Relaxed structures: Na3Mg2BiO6

In Na3Mg2BiO6, one Na atom in 12 (site 1 of 2) was replaced by Ca, Rb or Cd. All runs used one cell of 48 atoms, in which the atoms and the lattice relaxed.

Na3Mg2BiO6 (C2/m), relaxed in HSE06:
{"group": "C2/m", "cell": {"a": 5.419, "b": 9.389, "c": 5.717, "beta": 108.36}, "sites": [["Bi", "2d", 0, 0.5, 0.5], ["Mg", "4h", 0, 0.1664, 0.5], ["Na", "2a", 0, 0, 0], ["Na", "4g", 0, 0.3279, 0], ["O", "4i", 0.2413, 0, 0.7065], ["O", "8j", 0.2327, 0.336, 0.7066]]}

Ca substituting for Na (site 1 of 2) in Na3Mg2BiO6 (C2/m), 1 in 12, relaxed in r2SCAN:
{"group": "C2/m", "cell": {"a": 14.093, "b": 9.468, "c": 10.908, "beta": 129.79}, "sites": [["Bi", "4i", 0.2475, 0.5, 0.6211], ["Bi", "4i", 0.2494, 0, 0.8743], ["Ca", "2a", 0, 0, 0], ["Mg", "8j", 0.2482, 0.3323, 0.8739], ["Mg", "8j", 0.2494, 0.3339, 0.3741], ["Na", "2c", 0, 0, 0.5], ["Na", "4g", 0, 0.3354, 0], ["Na", "4h", 0, 0.3281, 0.5], ["Na", "4i", 0.0006, 0.5, 0.7506], ["Na", "8j", 0.0007, 0.1748, 0.2553], ["O", "4i", 0.1409, 0, 0.9533], ["O", "4i", 0.1451, 0.5, 0.2045], ["O", "4i", 0.1454, 0, 0.4546], ["O", "4i", 0.1457, 0.5, 0.7048], ["O", "8j", 0.1413, 0.1638, 0.2], ["O", "8j", 0.1456, 0.3323, 0.4553], ["O", "8j", 0.146, 0.1669, 0.7051], ["O", "8j", 0.1463, 0.3345, 0.9552]]}

Ca substituting for Na (site 1 of 2) in Na3Mg2BiO6 (C2/m), 1 in 12, relaxed in PBEsol:
{"group": "C2/m", "cell": {"a": 14.129, "b": 9.485, "c": 10.924, "beta": 129.75}, "sites": [["Bi", "4i", 0.2481, 0.5, 0.6217], ["Bi", "4i", 0.2492, 0, 0.8743], ["Ca", "2a", 0, 0, 0], ["Mg", "8j", 0.2487, 0.3324, 0.8743], ["Mg", "8j", 0.2493, 0.334, 0.374], ["Na", "2c", 0, 0, 0.5], ["Na", "4g", 0, 0.3357, 0], ["Na", "4h", 0, 0.3287, 0.5], ["Na", "4i", 0.0006, 0.5, 0.7504], ["Na", "8j", 0.0006, 0.1746, 0.2553], ["O", "4i", 0.1403, 0, 0.9533], ["O", "4i", 0.1452, 0.5, 0.2046], ["O", "4i", 0.1454, 0, 0.4546], ["O", "4i", 0.1461, 0.5, 0.705], ["O", "8j", 0.1405, 0.1633, 0.1991], ["O", "8j", 0.1458, 0.3324, 0.4557], ["O", "8j", 0.1461, 0.1671, 0.7051], ["O", "8j", 0.1464, 0.3346, 0.9551]]}

Ca substituting for Na (site 1 of 2) in Na3Mg2BiO6 (C2/m), 1 in 12, relaxed in HSE06:
{"group": "C2/m", "cell": {"a": 14.107, "b": 9.457, "c": 10.892, "beta": 129.64}, "sites": [["Bi", "4i", 0.2477, 0.5, 0.6214], ["Bi", "4i", 0.2491, 0, 0.8743], ["Ca", "2a", 0, 0, 0], ["Mg", "8j", 0.2483, 0.3324, 0.874], ["Mg", "8j", 0.2495, 0.334, 0.3742], ["Na", "2c", 0, 0, 0.5], ["Na", "4g", 0, 0.3359, 0], ["Na", "4h", 0, 0.3282, 0.5], ["Na", "4i", 0.0006, 0.5, 0.7504], ["Na", "8j", 0.001, 0.1751, 0.2558], ["O", "4i", 0.1416, 0, 0.9526], ["O", "4i", 0.1463, 0.5, 0.2039], ["O", "4i", 0.1465, 0, 0.4545], ["O", "4i", 0.1467, 0.5, 0.7047], ["O", "8j", 0.1419, 0.1624, 0.2007], ["O", "8j", 0.1465, 0.3333, 0.4569], ["O", "8j", 0.147, 0.1654, 0.707], ["O", "8j", 0.1476, 0.3361, 0.957]]}

Rb substituting for Na (site 1 of 2) in Na3Mg2BiO6 (C2/m), 1 in 12, relaxed in r2SCAN:
{"group": "C2/m", "cell": {"a": 14.292, "b": 9.429, "c": 10.935, "beta": 129.35}, "sites": [["Bi", "4i", 0.2427, 0.5, 0.618], ["Bi", "4i", 0.2479, 0.5, 0.1256], ["Mg", "8j", 0.2434, 0.3316, 0.8699], ["Mg", "8j", 0.2465, 0.1655, 0.6206], ["Na", "2c", 0, 0, 0.5], ["Na", "4g", 0, 0.3302, 0], ["Na", "4h", 0, 0.3267, 0.5], ["Na", "4i", 0.0001, 0.5, 0.7524], ["Na", "8j", 0.0015, 0.1726, 0.2526], ["O", "4i", 0.1424, 0.5, 0.7011], ["O", "4i", 0.1474, 0.5, 0.2058], ["O", "4i", 0.1478, 0, 0.4521], ["O", "4i", 0.1569, 0, 0.9587], ["O", "8j", 0.1428, 0.3354, 0.4507], ["O", "8j", 0.144, 0.1625, 0.7053], ["O", "8j", 0.145, 0.3323, 0.9586], ["O", "8j", 0.1606, 0.1716, 0.2226], ["Rb", "2a", 0, 0, 0]]}

Rb substituting for Na (site 1 of 2) in Na3Mg2BiO6 (C2/m), 1 in 12, relaxed in PBEsol:
{"group": "C2/m", "cell": {"a": 14.322, "b": 9.45, "c": 10.954, "beta": 129.32}, "sites": [["Bi", "4i", 0.2434, 0.5, 0.6186], ["Bi", "4i", 0.2481, 0.5, 0.1256], ["Mg", "8j", 0.2441, 0.3316, 0.8704], ["Mg", "8j", 0.2467, 0.1656, 0.6208], ["Na", "2c", 0, 0, 0.5], ["Na", "4g", 0, 0.331, 0], ["Na", "4h", 0, 0.3276, 0.5], ["Na", "4i", 0.0002, 0.5, 0.7522], ["Na", "8j", 0.0014, 0.1724, 0.2528], ["O", "4i", 0.1429, 0.5, 0.7017], ["O", "4i", 0.1474, 0.5, 0.2059], ["O", "4i", 0.1476, 0, 0.4524], ["O", "4i", 0.1557, 0, 0.9581], ["O", "8j", 0.143, 0.3353, 0.451], ["O", "8j", 0.1441, 0.1628, 0.7052], ["O", "8j", 0.1451, 0.3324, 0.9584], ["O", "8j", 0.1596, 0.1716, 0.2216], ["Rb", "2a", 0, 0, 0]]}

Rb substituting for Na (site 1 of 2) in Na3Mg2BiO6 (C2/m), 1 in 12, relaxed in HSE06:
{"group": "C2/m", "cell": {"a": 14.301, "b": 9.416, "c": 10.92, "beta": 129.22}, "sites": [["Bi", "4i", 0.2427, 0.5, 0.6179], ["Bi", "4i", 0.2482, 0.5, 0.1255], ["Mg", "8j", 0.2437, 0.3317, 0.8701], ["Mg", "8j", 0.2469, 0.1656, 0.6211], ["Na", "2c", 0, 0, 0.5], ["Na", "4g", 0, 0.3313, 0], ["Na", "4h", 0, 0.3272, 0.5], ["Na", "4i", 0.0003, 0.5, 0.7523], ["Na", "8j", 0.0017, 0.1728, 0.2532], ["O", "4i", 0.1434, 0.5, 0.7005], ["O", "4i", 0.1484, 0.5, 0.2051], ["O", "4i", 0.1492, 0, 0.4524], ["O", "4i", 0.1574, 0, 0.9586], ["O", "8j", 0.1435, 0.3367, 0.452], ["O", "8j", 0.1451, 0.1614, 0.7069], ["O", "8j", 0.1459, 0.3338, 0.96], ["O", "8j", 0.1612, 0.1698, 0.2238], ["Rb", "2a", 0, 0, 0]]}

Cd substituting for Na (site 1 of 2) in Na3Mg2BiO6 (C2/m), 1 in 12, relaxed in r2SCAN:
{"group": "C2/m", "cell": {"a": 14.091, "b": 9.459, "c": 10.902, "beta": 129.85}, "sites": [["Bi", "4i", 0.2477, 0.5, 0.6217], ["Bi", "4i", 0.25, 0, 0.8742], ["Cd", "2a", 0, 0, 0], ["Mg", "8j", 0.249, 0.3328, 0.8749], ["Mg", "8j", 0.2499, 0.1652, 0.6247], ["Na", "2c", 0, 0, 0.5], ["Na", "4g", 0, 0.3325, 0], ["Na", "4h", 0, 0.3277, 0.5], ["Na", "4i", 0.0008, 0.5, 0.7507], ["Na", "8j", 0.0002, 0.1733, 0.7475], ["O", "4i", 0.1417, 0, 0.9547], ["O", "4i", 0.1449, 0.5, 0.205], ["O", "4i", 0.1452, 0, 0.4533], ["O", "4i", 0.1457, 0.5, 0.7039], ["O", "8j", 0.1414, 0.1624, 0.2002], ["O", "8j", 0.1458, 0.334, 0.9547], ["O", "8j", 0.1461, 0.3327, 0.4558], ["O", "8j", 0.1463, 0.1675, 0.7044]]}

Cd substituting for Na (site 1 of 2) in Na3Mg2BiO6 (C2/m), 1 in 12, relaxed in PBEsol:
{"group": "C2/m", "cell": {"a": 14.132, "b": 9.477, "c": 10.921, "beta": 129.81}, "sites": [["Bi", "4i", 0.2481, 0.5, 0.6223], ["Bi", "4i", 0.25, 0.5, 0.1258], ["Cd", "2a", 0, 0, 0], ["Mg", "8j", 0.2495, 0.333, 0.8753], ["Mg", "8j", 0.2498, 0.165, 0.6245], ["Na", "2c", 0, 0, 0.5], ["Na", "4g", 0, 0.3327, 0], ["Na", "4h", 0, 0.3282, 0.5], ["Na", "4i", 0.0007, 0.5, 0.7505], ["Na", "8j", 0.0003, 0.1728, 0.7478], ["O", "4i", 0.1416, 0, 0.9545], ["O", "4i", 0.145, 0.5, 0.2051], ["O", "4i", 0.1451, 0, 0.4535], ["O", "4i", 0.1459, 0.5, 0.7043], ["O", "8j", 0.1407, 0.1621, 0.1991], ["O", "8j", 0.1459, 0.3342, 0.9547], ["O", "8j", 0.1463, 0.3325, 0.4561], ["O", "8j", 0.1465, 0.1675, 0.7046]]}

Cd substituting for Na (site 1 of 2) in Na3Mg2BiO6 (C2/m), 1 in 12, relaxed in HSE06:
{"group": "C2/m", "cell": {"a": 14.102, "b": 9.449, "c": 10.887, "beta": 129.7}, "sites": [["Bi", "4i", 0.2483, 0.5, 0.6224], ["Bi", "4i", 0.2498, 0, 0.8742], ["Cd", "2a", 0, 0, 0], ["Mg", "8j", 0.2493, 0.3326, 0.8753], ["Mg", "8j", 0.2499, 0.165, 0.6248], ["Na", "2c", 0, 0, 0.5], ["Na", "4g", 0, 0.333, 0], ["Na", "4h", 0, 0.3278, 0.5], ["Na", "4i", 0.0009, 0.5, 0.7509], ["Na", "8j", 0.0004, 0.1737, 0.7472], ["O", "4i", 0.1419, 0, 0.9552], ["O", "4i", 0.1458, 0.5, 0.2053], ["O", "4i", 0.1464, 0, 0.4524], ["O", "4i", 0.1472, 0.5, 0.7029], ["O", "8j", 0.1423, 0.1604, 0.2024], ["O", "8j", 0.1463, 0.3345, 0.9555], ["O", "8j", 0.1471, 0.1672, 0.7051], ["O", "8j", 0.1478, 0.3348, 0.4583]]}
